Relaxed structures: P21 HfZrO4(001) [ferroelectric hafnia (100)] on P42/mmc PtS(101)

2 cells of HfZrO4(001) on 2 of PtS(101), with [1-10] along [010]; the film is strained by −1.4% and −2.7% in the plane and +1.8% along its normal. The learned potential PET-MAD placed the film on the substrate, for up to three pairs of terminations. DFT then relaxed up to 6 Å on each side of the interface, with the rest of the substrate held and the rest of the film rigid, and the same atoms of each slab alone.

The interface (16 Hf, 64 O, 32 Pt, 32 S and 16 Zr atoms), relaxed in r2SCAN+rVV10:
160
Lattice="6.9529 0 0 0 7.0396 0 0 0 60.48" pbc="T T F"
S 0 3.448 7.828
S 3.476 3.448 7.828
Pt 1.737 2.14 8.62
Pt 5.214 2.14 8.62
Pt 0.003 5.553 8.636
Pt 3.479 5.553 8.636
S 0.001 0.762 9.284
S 3.477 0.762 9.284
S 0.002 5.122 10.839
S 3.478 5.122 10.839
Pt 0 0.27 11.558
Pt 3.477 0.27 11.558
Pt 1.74 3.781 11.554
Pt 5.217 3.781 11.554
S 0.002 2.452 12.315
S 3.478 2.452 12.315
S 0 6.826 13.82
S 3.476 6.826 13.82
Pt 0 1.975 14.576
Pt 3.476 1.975 14.576
Pt 1.738 5.495 14.576
Pt 5.215 5.495 14.576
S 0 4.164 15.332
S 3.476 4.164 15.332
S 0 1.503 16.843
S 3.476 1.503 16.843
Pt 1.738 0.172 17.599
Pt 5.215 0.172 17.599
Pt 0 3.692 17.599
Pt 3.476 3.692 17.599
S 0 5.881 18.355
S 3.476 5.881 18.355
S 0 3.22 19.866
S 3.476 3.22 19.866
Pt 1.738 1.889 20.622
Pt 5.215 1.889 20.622
Pt 0 5.409 20.622
Pt 3.476 5.409 20.622
S 0 0.558 21.378
S 3.476 0.558 21.378
S 0 4.937 22.889
S 3.476 4.937 22.889
Pt 0 0.086 23.645
Pt 3.476 0.086 23.645
Pt 1.738 3.606 23.645
Pt 5.215 3.606 23.645
S 0 2.275 24.401
S 3.476 2.275 24.401
S 3.462 6.654 25.922
S 6.95 6.651 25.921
Pt 0.015 1.816 26.665
Pt 3.417 1.819 26.664
Pt 1.733 5.333 26.744
Pt 5.21 5.34 26.75
S 3.468 3.986 27.505
S 6.95 3.98 27.491
S 3.385 1.29 28.884
S 6.9 1.3 28.892
Pt 5.145 6.945 29.387
Pt 1.675 6.96 29.563
Pt 3.372 3.45 29.716
Pt 6.831 3.47 29.707
S 3.478 5.682 30.33
S 6.833 5.671 30.306
O 3.107 2.654 31.683
O 6.583 2.93 31.748
O 5.279 0.357 32.202
O 1.854 5.217 32.392
Hf 1.41 3.26 32.626
Hf 4.854 2.349 32.734
Hf 0.038 6.312 32.876
Hf 3.657 6.209 33.046
O 1.105 0.819 33.298
O 4.492 4.387 33.298
O 3.772 1.102 34.08
O 0.31 4.681 34.167
O 5.473 6.349 34.407
O 2.057 2.906 34.45
O 5.848 2.504 34.602
O 2.65 6.068 34.852
Zr 1.958 1.057 35.313
Zr 5.423 4.493 35.322
Zr 5.233 0.894 35.744
Zr 1.777 4.458 35.763
O 0.297 0.287 36.172
O 3.777 3.798 36.242
O 3.416 0.834 36.802
O 6.884 4.33 36.807
O 1.704 2.606 37.003
O 5.191 6.134 37.012
O 5.486 2.08 37.52
O 2.009 5.599 37.52
Hf 3.53 2.68 38.041
Hf 0.054 6.2 38.041
Hf 0.18 2.82 38.393
Hf 3.657 6.34 38.393
O 0.769 0.838 38.903
O 4.246 4.358 38.903
O 3.732 1.144 39.446
O 0.256 4.664 39.446
O 1.995 2.907 39.626
O 5.471 6.427 39.626
O 6.006 2.605 40.186
O 2.53 6.125 40.186
Zr 1.909 1.072 40.708
Zr 5.386 4.592 40.708
Zr 5.264 0.938 41.054
Zr 1.788 4.457 41.054
O 0.272 0.3 41.587
O 3.749 3.82 41.587
O 3.439 0.85 42.144
O 6.915 4.37 42.144
O 1.702 2.611 42.318
O 5.178 6.131 42.318
O 5.486 2.08 42.859
O 2.01 5.6 42.859
Hf 3.531 2.681 43.381
Hf 0.054 6.201 43.381
Hf 0.181 2.821 43.732
Hf 3.658 6.341 43.732
O 0.77 0.839 44.242
O 4.247 4.359 44.242
O 3.733 1.145 44.785
O 0.256 4.665 44.785
O 1.996 2.908 44.965
O 5.472 6.428 44.965
O 6.007 2.606 45.525
O 2.53 6.125 45.525
Zr 1.91 1.073 46.047
Zr 5.386 4.593 46.047
Zr 5.265 0.938 46.393
Zr 1.789 4.458 46.393
O 0.273 0.3 46.926
O 3.749 3.82 46.926
O 3.45 0.85 47.436
O 6.927 4.369 47.436
O 1.718 2.615 47.729
O 5.194 6.134 47.729
O 5.474 2.145 48.167
O 1.998 5.665 48.167
Hf 3.554 2.676 48.743
Hf 0.078 6.196 48.743
Hf 0.171 2.798 49.074
Hf 3.648 6.318 49.074
O 0.592 0.854 49.676
O 4.069 4.374 49.676
O 3.71 1.092 50.022
O 0.233 4.612 50.022
O 1.94 2.824 50.519
O 5.416 6.343 50.519
O 5.788 2.659 50.818
O 2.312 6.179 50.818
Zr 1.94 0.987 51.514
Zr 5.416 4.507 51.514
Zr 5.32 0.959 51.686
Zr 1.844 4.479 51.686
O 0.217 0.846 52.501
O 3.694 4.365 52.501
O 3.61 1.035 52.67
O 0.134 4.555 52.67

The strained slab of P21 HfZrO4(001) [ferroelectric hafnia (100)] alone (16 Hf, 64 O and 16 Zr atoms), relaxed in r2SCAN+rVV10:
96
Lattice="6.9529 0 0 0 7.0396 0 0 0 34.56" pbc="T T F"
O 1.847 2.784 6.838
O 5.324 6.303 6.838
O 5.425 2.603 7.033
O 1.949 6.123 7.033
Hf 3.567 2.718 7.79
Hf 0.09 6.238 7.79
Hf 0.201 2.736 7.992
Hf 3.678 6.256 7.992
O 0.531 0.881 8.673
O 4.008 4.4 8.673
O 3.682 1.076 8.938
O 0.205 4.596 8.938
O 1.952 2.836 9.462
O 5.429 6.356 9.462
O 5.872 2.613 9.837
O 2.395 6.133 9.837
Zr 1.9 1.032 10.429
Zr 5.377 4.552 10.429
Zr 5.293 0.918 10.746
Zr 1.816 4.438 10.746
O 0.258 0.326 11.326
O 3.735 3.846 11.326
O 3.46 0.847 11.792
O 6.937 4.367 11.792
O 1.709 2.591 12.074
O 5.186 6.111 12.074
O 5.49 2.075 12.577
O 2.013 5.595 12.577
Hf 3.535 2.675 13.098
Hf 0.058 6.195 13.098
Hf 0.185 2.815 13.449
Hf 3.661 6.335 13.449
O 0.774 0.834 13.96
O 4.25 4.353 13.96
O 3.736 1.139 14.503
O 0.26 4.659 14.503
O 2 2.902 14.683
O 5.476 6.422 14.683
O 6.01 2.6 15.243
O 2.534 6.12 15.243
Zr 1.914 1.067 15.765
Zr 5.39 4.587 15.765
Zr 5.269 0.933 16.111
Zr 1.792 4.453 16.111
O 0.277 0.295 16.644
O 3.753 3.815 16.644
O 3.443 0.845 17.201
O 6.92 4.365 17.201
O 1.706 2.606 17.375
O 5.182 6.126 17.375
O 5.491 2.076 17.916
O 2.014 5.596 17.916
Hf 3.535 2.676 18.438
Hf 0.059 6.196 18.438
Hf 0.186 2.816 18.789
Hf 3.662 6.336 18.789
O 0.775 0.834 19.299
O 4.251 4.354 19.299
O 3.737 1.14 19.842
O 0.261 4.66 19.842
O 2 2.903 20.022
O 5.477 6.423 20.022
O 6.011 2.601 20.582
O 2.535 6.121 20.582
Zr 1.914 1.068 21.104
Zr 5.391 4.588 21.104
Zr 5.27 0.934 21.45
Zr 1.793 4.453 21.45
O 0.278 0.296 21.983
O 3.754 3.816 21.983
O 3.454 0.845 22.492
O 6.931 4.364 22.492
O 1.722 2.61 22.786
O 5.198 6.13 22.786
O 5.479 2.14 23.224
O 2.002 5.66 23.224
Hf 3.559 2.671 23.8
Hf 0.082 6.191 23.8
Hf 0.176 2.794 24.131
Hf 3.652 6.313 24.131
O 0.597 0.85 24.733
O 4.073 4.369 24.733
O 3.714 1.087 25.079
O 0.238 4.607 25.079
O 1.944 2.819 25.576
O 5.421 6.339 25.576
O 5.793 2.655 25.875
O 2.317 6.174 25.875
Zr 1.944 0.982 26.571
Zr 5.421 4.502 26.571
Zr 5.325 0.954 26.743
Zr 1.848 4.474 26.743
O 0.222 0.841 27.558
O 3.698 4.361 27.558
O 3.615 1.03 27.727
O 0.138 4.55 27.727

The interface (16 Hf, 64 O, 32 Pt, 32 S and 16 Zr atoms), relaxed in r2SCAN+rVV10:
160
Lattice="6.9529 0 0 0 7.0396 0 0 0 60.48" pbc="T T F"
S 0 3.448 7.773
S 3.476 3.448 7.773
Pt 1.737 2.14 8.564
Pt 5.214 2.14 8.564
Pt 0.003 5.553 8.58
Pt 3.479 5.553 8.58
S 0.001 0.762 9.228
S 3.477 0.762 9.228
S 0.002 5.122 10.783
S 3.478 5.122 10.783
Pt 0 0.27 11.502
Pt 3.477 0.27 11.502
Pt 1.74 3.781 11.498
Pt 5.217 3.781 11.498
S 0.002 2.452 12.26
S 3.478 2.452 12.26
S 0 6.826 13.765
S 3.476 6.826 13.765
Pt 0 1.975 14.521
Pt 3.476 1.975 14.521
Pt 1.738 5.495 14.521
Pt 5.215 5.495 14.521
S 0 4.164 15.276
S 3.476 4.164 15.276
S 0 1.503 16.788
S 3.476 1.503 16.788
Pt 1.738 0.172 17.544
Pt 5.215 0.172 17.544
Pt 0 3.692 17.544
Pt 3.476 3.692 17.544
S 0 5.881 18.299
S 3.476 5.881 18.299
S 0 3.22 19.811
S 3.476 3.22 19.811
Pt 1.738 1.889 20.567
Pt 5.215 1.889 20.567
Pt 0 5.409 20.567
Pt 3.476 5.409 20.567
S 0 0.558 21.322
S 3.476 0.558 21.322
S 0 4.937 22.834
S 3.476 4.937 22.834
Pt 0 0.086 23.59
Pt 3.476 0.086 23.59
Pt 1.738 3.606 23.59
Pt 5.215 3.606 23.59
S 0 2.275 24.345
S 3.476 2.275 24.345
S 3.479 6.66 25.869
S 6.952 6.669 25.874
Pt 0.01 1.839 26.616
Pt 3.483 1.833 26.613
Pt 1.735 5.346 26.694
Pt 5.213 5.343 26.697
S 3.468 3.982 27.412
S 0.002 3.995 27.459
S 0.02 1.34 28.843
S 3.525 1.372 28.858
Pt 1.75 7.014 29.387
Pt 5.253 6.984 29.372
Pt 3.59 3.606 29.635
Pt 0.028 3.477 29.677
S 3.485 5.766 30.098
S 0.024 5.676 30.265
O 0.099 2.906 31.864
O 3.969 3.866 31.851
O 4.398 0.55 32.02
O 1.666 6.578 32.436
Zr 3.793 5.814 32.732
Zr 4.391 2.244 32.935
Zr 0.617 4.738 32.857
Zr 0.754 1.246 33.093
O 5.939 5.591 33.461
O 2.503 2.033 33.571
O 5.877 1.459 34.161
O 2.293 4.957 34.155
O 0.537 3.256 34.442
O 4 6.783 34.556
O 4.333 3.464 34.776
O 0.831 0.18 34.921
Hf 2.367 3.161 35.431
Hf 5.813 6.671 35.433
Hf 5.974 2.975 35.823
Hf 2.47 6.503 35.83
O 3.001 1.466 36.337
O 6.498 4.981 36.278
O 6.02 1.138 36.847
O 2.564 4.657 36.843
O 0.801 2.925 37.074
O 4.282 6.438 37.09
O 4.81 3.214 37.605
O 1.334 6.733 37.605
Zr 4.19 1.226 38.127
Zr 0.713 4.746 38.127
Zr 0.592 1.361 38.473
Zr 4.068 4.881 38.473
O 2.553 1.999 39.006
O 6.029 5.519 39.006
O 5.719 1.449 39.563
O 2.243 4.968 39.563
O 0.505 3.208 39.737
O 3.982 6.728 39.737
O 0.814 0.218 40.279
O 4.29 3.738 40.279
Hf 2.335 3.138 40.8
Hf 5.811 6.657 40.8
Hf 5.938 2.998 41.151
Hf 2.462 6.517 41.151
O 3.051 1.46 41.661
O 6.527 4.979 41.661
O 6.013 1.153 42.204
O 2.537 4.673 42.204
O 0.8 2.91 42.385
O 4.276 6.43 42.385
O 4.811 3.213 42.944
O 1.334 6.733 42.944
Zr 4.19 1.226 43.467
Zr 0.714 4.745 43.467
Zr 0.593 1.36 43.812
Zr 4.069 4.88 43.812
O 2.554 1.998 44.346
O 6.03 5.518 44.346
O 5.72 1.448 44.903
O 2.243 4.968 44.903
O 0.506 3.207 45.076
O 3.983 6.727 45.076
O 0.815 0.217 45.618
O 4.291 3.737 45.618
Hf 2.336 3.137 46.139
Hf 5.812 6.657 46.139
Hf 5.939 2.997 46.49
Hf 2.462 6.517 46.49
O 3.051 1.459 47
O 6.528 4.979 47
O 6.024 1.163 47.504
O 2.547 4.682 47.504
O 0.796 2.93 47.793
O 4.273 6.45 47.793
O 4.774 3.201 48.264
O 1.297 6.721 48.264
Zr 4.198 1.255 48.831
Zr 0.722 4.774 48.831
Zr 0.614 1.349 49.146
Zr 4.09 4.869 49.146
O 2.528 1.862 49.757
O 6.004 5.382 49.757
O 5.777 1.392 50.129
O 2.3 4.912 50.129
O 0.558 3.157 50.642
O 4.035 6.677 50.642
O 4.251 3.503 50.915
O 0.775 7.022 50.915
Hf 2.406 3.154 51.596
Hf 5.882 6.674 51.596
Hf 5.907 3.045 51.826
Hf 2.43 6.565 51.826
O 2.535 1.406 52.557
O 6.011 4.926 52.557
O 5.835 1.294 52.749
O 2.359 4.814 52.749

The strained slab of P21 HfZrO4(001) [ferroelectric hafnia (100)] alone (16 Hf, 64 O and 16 Zr atoms), relaxed in r2SCAN+rVV10:
96
Lattice="6.9529 0 0 0 7.0396 0 0 0 34.56" pbc="T T F"
O 4.363 0.771 6.837
O 3.91 4.316 6.922
O 6.713 2.977 7.123
O 1.545 6.581 7.223
Zr 3.619 6.137 7.649
Zr 4.498 2.549 7.751
Zr 0.592 4.737 7.95
Zr 0.693 1.339 8.13
O 2.511 2.165 8.401
O 6.018 5.765 8.439
O 5.775 1.525 9.162
O 2.188 5.078 9.217
O 0.567 3.239 9.5
O 3.967 6.788 9.529
O 4.343 3.558 9.721
O 0.835 0.311 9.908
Hf 2.424 3.194 10.39
Hf 5.787 6.719 10.398
Hf 5.954 2.996 10.82
Hf 2.442 6.526 10.835
O 6.49 5.029 11.245
O 3.011 1.506 11.306
O 6.003 1.16 11.842
O 2.554 4.669 11.84
O 0.769 2.96 12.085
O 4.253 6.47 12.068
O 4.791 3.243 12.591
O 1.315 6.763 12.591
Zr 4.17 1.256 13.114
Zr 0.694 4.776 13.114
Zr 0.573 1.391 13.46
Zr 4.049 4.91 13.46
O 2.534 2.028 13.993
O 6.01 5.548 13.993
O 5.7 1.478 14.55
O 2.223 4.998 14.55
O 0.486 3.237 14.724
O 3.963 6.757 14.724
O 0.795 0.248 15.265
O 4.271 3.767 15.265
Hf 2.316 3.167 15.787
Hf 5.792 6.687 15.787
Hf 5.919 3.027 16.137
Hf 2.442 6.547 16.137
O 3.031 1.489 16.648
O 6.508 5.009 16.648
O 5.994 1.183 17.191
O 2.518 4.703 17.191
O 0.781 2.94 17.371
O 4.257 6.46 17.371
O 4.792 3.242 17.931
O 1.315 6.762 17.931
Zr 4.171 1.255 18.453
Zr 0.695 4.775 18.453
Zr 0.574 1.39 18.799
Zr 4.05 4.91 18.799
O 2.534 2.028 19.332
O 6.011 5.547 19.332
O 5.701 1.477 19.889
O 2.224 4.997 19.889
O 0.487 3.236 20.063
O 3.963 6.756 20.063
O 0.795 0.247 20.604
O 4.272 3.767 20.604
Hf 2.317 3.166 21.126
Hf 5.793 6.686 21.126
Hf 5.92 3.026 21.477
Hf 2.443 6.546 21.477
O 3.032 1.488 21.987
O 6.509 5.008 21.987
O 6.004 1.192 22.491
O 2.528 4.712 22.491
O 0.777 2.96 22.779
O 4.253 6.48 22.779
O 4.755 3.231 23.251
O 1.278 6.75 23.251
Zr 4.179 1.284 23.818
Zr 0.702 4.804 23.818
Zr 0.594 1.378 24.133
Zr 4.071 4.898 24.133
O 2.508 1.891 24.744
O 5.985 5.411 24.744
O 5.758 1.421 25.116
O 2.281 4.941 25.116
O 0.539 3.187 25.628
O 4.015 6.706 25.628
O 0.755 0.012 25.901
O 4.232 3.532 25.901
Hf 2.387 3.183 26.582
Hf 5.863 6.703 26.582
Hf 5.887 3.075 26.812
Hf 2.411 6.594 26.812
O 2.515 1.436 27.544
O 5.992 4.956 27.544
O 5.816 1.323 27.735
O 2.34 4.843 27.735
